Relaxed structures from a DFT study of the reaction BH3(g) → BH2* + H* (dissociative adsorption) at the two atoms of one dimer (bare Ge and bare Ge) on clean Si(001)-2×1, with its top layer of Ge

They can include metastable forms and reference structures, such as a clean host or a free molecule. Learned potentials proposed many of the starting structures, and made any amorphous part.

A slab (BGe16H35Si96), relaxed in r2SCAN+rVV10 with the first 64 atoms held:
148
Lattice="15.3748 0 0 0 15.3748 0 0 0 25" pbc="T T F"
H 1.922 0.789 6
H 5.766 0.789 6
H 9.609 0.789 6
H 13.453 0.789 6
H 1.922 3.055 6
H 5.766 3.055 6
H 9.609 3.055 6
H 13.453 3.055 6
H 1.922 4.633 6
H 5.766 4.633 6
H 9.609 4.633 6
H 13.453 4.633 6
H 1.922 6.899 6
H 5.766 6.899 6
H 9.609 6.899 6
H 13.453 6.899 6
H 1.922 8.476 6
H 5.766 8.476 6
H 9.609 8.476 6
H 13.453 8.476 6
H 1.922 10.742 6
H 5.766 10.742 6
H 9.609 10.742 6
H 13.453 10.742 6
H 1.922 12.32 6
H 5.766 12.32 6
H 9.609 12.32 6
H 13.453 12.32 6
H 1.922 14.586 6
H 5.766 14.586 6
H 9.609 14.586 6
H 13.453 14.586 6
Si 1.922 1.922 6.968
Si 5.766 1.922 6.968
Si 9.609 1.922 6.968
Si 13.453 1.922 6.968
Si 1.922 5.766 6.968
Si 5.766 5.766 6.968
Si 9.609 5.766 6.968
Si 13.453 5.766 6.968
Si 1.922 9.609 6.968
Si 5.766 9.609 6.968
Si 9.609 9.609 6.968
Si 13.453 9.609 6.968
Si 1.922 13.453 6.968
Si 5.766 13.453 6.968
Si 9.609 13.453 6.968
Si 13.453 13.453 6.968
Si 0 1.922 8.327
Si 3.844 1.922 8.327
Si 7.687 1.922 8.327
Si 11.531 1.922 8.327
Si 0 5.766 8.327
Si 3.844 5.766 8.327
Si 7.687 5.766 8.327
Si 11.531 5.766 8.327
Si 0 9.609 8.327
Si 3.844 9.609 8.327
Si 7.687 9.609 8.327
Si 11.531 9.609 8.327
Si 0 13.453 8.327
Si 3.844 13.453 8.327
Si 7.687 13.453 8.327
Si 11.531 13.453 8.327
Si 3.894 0 9.684
Si 7.675 0 9.686
Si 11.579 0 9.688
Si 15.359 0 9.686
Si 3.86 3.844 9.685
Si 7.635 3.841 9.679
Si 11.552 3.839 9.674
Si 15.327 3.843 9.684
Si 3.899 7.687 9.69
Si 7.674 7.687 9.687
Si 11.569 7.687 9.691
Si 15.359 7.687 9.688
Si 3.86 11.53 9.685
Si 7.634 11.534 9.679
Si 11.552 11.536 9.674
Si 15.327 11.532 9.684
Si 9.595 3.83 10.937
Si 9.594 11.544 10.937
Si 1.943 0 10.964
Si 9.631 -0.001 10.974
Si 1.901 3.844 10.965
Si 1.945 7.688 10.966
Si 9.621 7.687 10.983
Si 1.901 11.531 10.965
Si 5.789 0 11.118
Si 13.474 0 11.124
Si 5.744 3.846 11.123
Si 13.43 3.84 11.115
Si 5.797 7.687 11.133
Si 13.468 7.688 11.122
Si 5.744 11.528 11.122
Si 13.429 11.535 11.115
Si 1.919 1.922 12.3
Si 9.603 1.928 12.3
Si 9.583 5.73 12.275
Si 1.923 5.765 12.303
Si 1.924 9.61 12.304
Si 9.582 9.643 12.276
Si 9.603 13.445 12.3
Si 1.92 13.453 12.3
Si 5.763 1.921 12.514
Si 13.449 1.924 12.519
Si 5.781 5.76 12.532
Si 13.458 5.761 12.513
Si 5.781 9.614 12.531
Si 13.458 9.615 12.513
Si 5.763 13.453 12.514
Si 13.45 13.451 12.52
Si 3.768 1.794 13.792
Si 11.449 1.793 13.795
Si 0.071 2.051 13.794
Si 7.755 2.055 13.796
Si 0.075 5.635 13.797
Si 7.793 5.597 13.795
Si 11.438 5.799 13.756
Si 3.774 5.895 13.795
Si 3.776 9.481 13.795
Si 11.437 9.58 13.756
Si 0.075 9.739 13.797
Si 7.792 9.775 13.795
Si 0.073 13.322 13.794
Si 7.755 13.319 13.796
Si 3.768 13.583 13.792
Si 11.45 13.585 13.796
Ge 0.933 -0.001 14.604
Ge 8.62 0 14.59
Ge 2.908 3.846 14.604
Ge 0.936 7.687 14.606
Ge 2.911 11.531 14.604
Ge 10.547 3.802 14.656
Ge 8.464 7.688 14.72
Ge 10.546 11.577 14.658
Ge 10.963 7.69 15.125
Ge 3.316 0.001 15.408
Ge 10.998 0.002 15.402
Ge 0.525 3.841 15.41
Ge 8.167 3.827 15.449
Ge 3.319 7.688 15.409
Ge 0.528 11.533 15.41
Ge 8.162 11.546 15.449
H 8.291 7.686 16.41
B 9.624 7.689 16.762
H 9.685 6.641 17.333
H 9.681 8.739 17.331

A slab (BGe16H35Si96), relaxed in r2SCAN+rVV10 with the first 64 atoms held:
148
Lattice="15.3748 0 0 0 15.3748 0 0 0 25" pbc="T T F"
H 1.922 0.789 6
H 5.766 0.789 6
H 9.609 0.789 6
H 13.453 0.789 6
H 1.922 3.055 6
H 5.766 3.055 6
H 9.609 3.055 6
H 13.453 3.055 6
H 1.922 4.633 6
H 5.766 4.633 6
H 9.609 4.633 6
H 13.453 4.633 6
H 1.922 6.899 6
H 5.766 6.899 6
H 9.609 6.899 6
H 13.453 6.899 6
H 1.922 8.476 6
H 5.766 8.476 6
H 9.609 8.476 6
H 13.453 8.476 6
H 1.922 10.742 6
H 5.766 10.742 6
H 9.609 10.742 6
H 13.453 10.742 6
H 1.922 12.32 6
H 5.766 12.32 6
H 9.609 12.32 6
H 13.453 12.32 6
H 1.922 14.586 6
H 5.766 14.586 6
H 9.609 14.586 6
H 13.453 14.586 6
Si 1.922 1.922 6.968
Si 5.766 1.922 6.968
Si 9.609 1.922 6.968
Si 13.453 1.922 6.968
Si 1.922 5.766 6.968
Si 5.766 5.766 6.968
Si 9.609 5.766 6.968
Si 13.453 5.766 6.968
Si 1.922 9.609 6.968
Si 5.766 9.609 6.968
Si 9.609 9.609 6.968
Si 13.453 9.609 6.968
Si 1.922 13.453 6.968
Si 5.766 13.453 6.968
Si 9.609 13.453 6.968
Si 13.453 13.453 6.968
Si 0 1.922 8.327
Si 3.844 1.922 8.327
Si 7.687 1.922 8.327
Si 11.531 1.922 8.327
Si 0 5.766 8.327
Si 3.844 5.766 8.327
Si 7.687 5.766 8.327
Si 11.531 5.766 8.327
Si 0 9.609 8.327
Si 3.844 9.609 8.327
Si 7.687 9.609 8.327
Si 11.531 9.609 8.327
Si 0 13.453 8.327
Si 3.844 13.453 8.327
Si 7.687 13.453 8.327
Si 11.531 13.453 8.327
Si 3.893 0 9.683
Si 7.676 0 9.687
Si 11.579 0 9.688
Si 15.358 0 9.688
Si 3.863 3.844 9.686
Si 7.635 3.84 9.68
Si 11.55 3.839 9.674
Si 15.331 3.842 9.682
Si 3.899 7.687 9.689
Si 7.669 7.687 9.687
Si 11.564 7.687 9.69
Si 15.359 7.687 9.69
Si 3.863 11.53 9.685
Si 7.635 11.535 9.679
Si 11.55 11.536 9.674
Si 15.331 11.533 9.682
Si 9.593 3.831 10.941
Si 9.592 11.542 10.941
Si 1.943 0 10.964
Si 9.633 -0.001 10.975
Si 1.903 3.844 10.964
Si 1.946 7.688 10.967
Si 9.618 7.687 10.983
Si 1.904 11.531 10.964
Si 5.788 0 11.117
Si 13.472 0.001 11.129
Si 5.746 3.85 11.125
Si 13.433 3.835 11.109
Si 5.792 7.687 11.133
Si 13.462 7.688 11.119
Si 5.746 11.525 11.125
Si 13.432 11.541 11.109
Si 1.92 1.922 12.301
Si 9.601 1.927 12.302
Si 9.561 5.733 12.277
Si 1.927 5.764 12.303
Si 1.927 9.611 12.303
Si 9.559 9.64 12.277
Si 9.601 13.445 12.303
Si 1.921 13.453 12.3
Si 5.762 1.921 12.511
Si 13.449 1.927 12.524
Si 5.791 5.761 12.535
Si 13.476 5.756 12.503
Si 5.791 9.614 12.534
Si 13.475 9.62 12.503
Si 13.449 13.449 12.525
Si 5.762 13.454 12.511
Si 11.449 5.716 13.732
Si 11.447 9.663 13.732
Si 3.769 1.795 13.792
Si 11.447 1.789 13.802
Si 0.074 2.052 13.796
Si 7.751 2.052 13.796
Si 0.082 5.632 13.8
Si 7.793 5.677 13.816
Si 3.781 5.896 13.792
Si 3.782 9.481 13.792
Si 0.082 9.742 13.8
Si 7.792 9.696 13.816
Si 0.075 13.321 13.796
Si 7.751 13.321 13.796
Si 3.769 13.582 13.792
Si 11.449 13.59 13.803
Ge 0.935 -0.001 14.603
Ge 8.614 0 14.592
Ge 2.915 3.848 14.605
Ge 0.94 7.687 14.605
Ge 2.916 11.528 14.604
Ge 10.489 3.768 14.67
Ge 10.618 7.689 14.739
Ge 10.49 11.611 14.671
Ge 8.166 7.687 15.071
Ge 3.317 0.001 15.407
Ge 10.995 0.002 15.407
Ge 0.531 3.839 15.414
Ge 8.114 3.847 15.428
Ge 3.322 7.689 15.406
Ge 0.533 11.534 15.414
Ge 8.112 11.526 15.429
H 10.831 7.689 16.413
B 9.463 7.69 16.753
H 9.451 6.643 17.33
H 9.45 8.74 17.325

A slab (BGe16H35Si96), relaxed in r2SCAN+rVV10 with the first 64 atoms held:
148
Lattice="15.3748 0 0 0 15.3748 0 0 0 25" pbc="T T F"
H 1.922 0.789 6
H 5.766 0.789 6
H 9.609 0.789 6
H 13.453 0.789 6
H 1.922 3.055 6
H 5.766 3.055 6
H 9.609 3.055 6
H 13.453 3.055 6
H 1.922 4.633 6
H 5.766 4.633 6
H 9.609 4.633 6
H 13.453 4.633 6
H 1.922 6.899 6
H 5.766 6.899 6
H 9.609 6.899 6
H 13.453 6.899 6
H 1.922 8.476 6
H 5.766 8.476 6
H 9.609 8.476 6
H 13.453 8.476 6
H 1.922 10.742 6
H 5.766 10.742 6
H 9.609 10.742 6
H 13.453 10.742 6
H 1.922 12.32 6
H 5.766 12.32 6
H 9.609 12.32 6
H 13.453 12.32 6
H 1.922 14.586 6
H 5.766 14.586 6
H 9.609 14.586 6
H 13.453 14.586 6
Si 1.922 1.922 6.968
Si 5.766 1.922 6.968
Si 9.609 1.922 6.968
Si 13.453 1.922 6.968
Si 1.922 5.766 6.968
Si 5.766 5.766 6.968
Si 9.609 5.766 6.968
Si 13.453 5.766 6.968
Si 1.922 9.609 6.968
Si 5.766 9.609 6.968
Si 9.609 9.609 6.968
Si 13.453 9.609 6.968
Si 1.922 13.453 6.968
Si 5.766 13.453 6.968
Si 9.609 13.453 6.968
Si 13.453 13.453 6.968
Si 0 1.922 8.327
Si 3.844 1.922 8.327
Si 7.687 1.922 8.327
Si 11.531 1.922 8.327
Si 0 5.766 8.327
Si 3.844 5.766 8.327
Si 7.687 5.766 8.327
Si 11.531 5.766 8.327
Si 0 9.609 8.327
Si 3.844 9.609 8.327
Si 7.687 9.609 8.327
Si 11.531 9.609 8.327
Si 0 13.453 8.327
Si 3.844 13.453 8.327
Si 7.687 13.453 8.327
Si 11.531 13.453 8.327
Si 3.896 0 9.684
Si 7.677 0 9.687
Si 11.584 0 9.685
Si 15.363 0 9.684
Si 3.856 3.843 9.684
Si 7.635 3.844 9.685
Si 11.544 3.844 9.686
Si 15.329 3.842 9.681
Si 3.892 7.687 9.685
Si 7.667 7.687 9.681
Si 11.581 7.687 9.683
Si 15.364 7.687 9.682
Si 3.856 11.531 9.684
Si 7.635 11.531 9.685
Si 11.544 11.53 9.685
Si 15.329 11.533 9.681
Si 1.947 0 10.964
Si 9.637 -0.001 10.97
Si 1.9 3.844 10.966
Si 9.583 3.843 10.967
Si 1.944 7.688 10.968
Si 9.625 7.687 10.955
Si 1.9 11.531 10.966
Si 9.583 11.53 10.967
Si 5.791 0 11.121
Si 13.48 0 11.121
Si 5.739 3.843 11.12
Si 13.435 3.837 11.11
Si 5.787 7.688 11.121
Si 13.479 7.687 11.114
Si 5.739 11.532 11.12
Si 13.434 11.538 11.11
Si 1.923 1.922 12.301
Si 9.612 1.923 12.31
Si 1.919 5.765 12.304
Si 9.601 5.773 12.295
Si 1.919 9.61 12.305
Si 9.601 9.6 12.296
Si 9.612 13.449 12.309
Si 1.924 13.453 12.301
Si 5.764 1.922 12.517
Si 13.458 1.922 12.516
Si 5.757 5.765 12.516
Si 13.473 5.758 12.498
Si 5.757 9.61 12.516
Si 13.472 9.617 12.497
Si 5.764 13.453 12.518
Si 13.458 13.453 12.516
Si 11.473 5.85 13.748
Si 11.473 9.528 13.749
Si 3.769 1.795 13.796
Si 11.466 1.792 13.8
Si 7.759 2.05 13.797
Si 0.077 2.051 13.795
Si 0.075 5.633 13.798
Si 7.752 5.637 13.795
Si 3.764 5.897 13.798
Si 3.764 9.481 13.798
Si 0.074 9.738 13.797
Si 7.751 9.739 13.795
Si 0.076 13.321 13.795
Si 7.76 13.325 13.797
Si 3.769 13.582 13.797
Si 11.466 13.587 13.8
Ge 0.936 -0.001 14.604
Ge 8.624 0.001 14.606
Ge 2.904 3.845 14.606
Ge 10.595 3.832 14.617
Ge 0.916 7.686 14.621
Ge 8.568 7.688 14.638
Ge 2.902 11.532 14.607
Ge 10.597 11.546 14.618
Ge 11.017 7.688 15.243
Ge 3.318 0.001 15.41
Ge 11.007 0.002 15.411
Ge 0.521 3.843 15.416
Ge 8.209 3.844 15.414
Ge 3.31 7.689 15.416
Ge 0.517 11.529 15.415
Ge 8.21 11.531 15.414
H 13.21 7.679 16.483
B 12.12 7.684 17.033
H 11.826 6.655 17.586
H 11.831 8.714 17.586
